Cs2CaBrClI2 (Immm)

Cs2CaBrClI2 was derived from Cs2CaCl2I2 (I4/mmm; itself a constructed crystal) by replacing 50% of the Cl by Br in an ordered pattern.

The geometry is from r2SCAN (our DFT code, 500 eV cutoff) under symmetry constraints. Single-point runs followed with the hybrid HISS+SOC (our DFT code). Values from PBEsol (our DFT code) follow a separate relaxation.

Computing times, on virtual CPUs of a shared AMD EPYC server
Method | k-points | One run
r2SCAN (our DFT code) | 5×5×5 | 78 s on 1 CPU
PBEsol (our DFT code) | 5×5×5 | 44 s on 1 CPU
r2SCAN+D3(BJ) (VASP) | 5×5×5 | not given
HISS+SOC (our DFT code) | 3×3×3 | 2.3 min on 4 CPUs
HSE06 (VASP) | 3×3×3 | not given
HSE06+BSE (VASP) | 4×4×4 | not given
One run is the wall time to compute the 7-atom cell from scratch, at fixed geometry with those k-points, plus any analysis of its bands, orbitals and charges, which differs between methods. The time of a method with +BSE in its name includes its semilocal bands and screening, but not the run whose gap it borrows.

The formation energy's elemental references include the Br2 molecule and the I2 molecule. HISS is a doubly range-separated hybrid on PBE, with exact exchange only at middle range.

The crystal is orthorhombic (Immm). Its primitive cell in POSCAR format:
Cs2CaBrClI2
1.0
0 0 5.742
-5.4457 0 0
2.7228 -9.6466 2.871
Br Cl Ca I Cs
1 1 1 2 2
Direct
0.5 0 0
0 0.5 0
0 0 0
0.1628 0.8372 0.6745
0.8372 0.1628 0.3255
0.3647 0.6353 0.2706
0.6353 0.3647 0.7294

Ca has 2 Br at 2.87, 2 Cl at 2.72 and 2 I at 3.14 Å.

At 0 K, r2SCAN finds no imaginary vibration at the zone centre.

Property | Method and value
Band gap (eV) | r2SCAN gives 4.91, PBEsol gives 4.24, HISS+SOC gives 5.35
Formation energy (eV/atom) | r2SCAN gives −2.232, PBEsol gives −2.008
Volume per atom (Å³) | r2SCAN gives 43.09, PBEsol gives 41.15
Mean static permittivity | r2SCAN gives 6.4, PBEsol gives 7.3
Bulk modulus (GPa) | PBEsol gives 15
Harmonic-mean electron mass (m_e) | r2SCAN gives 0.481, PBEsol gives 0.320

In r2SCAN the gap is direct; the valence edge is mainly I p. r2SCAN+D3(BJ) in the program VASP disagrees on the harmonic-mean electron mass, giving 0.772 m_e. r2SCAN+D4 in our DFT code has no result, as its dispersion term jumps near this geometry. OFR2 in the program VASP has no result, as it failed a test of convergence. Excitons were added by the Bethe-Salpeter equation (HSE06+BSE, in VASP), on PBEsol bands moved rigidly to the gap of HSE06. The equation's k-mesh and limited bands can put its refractive index 5% off, or 10% near the absorption edge. HSE06's gap is often 1 to 3 eV too narrow in a wide-gap crystal, and about 1 eV in a thin film, which puts the excitons too low by as much, and an index up to 15% too high. In HSE06+BSE, the mean refractive index at 589 nm is 1.94.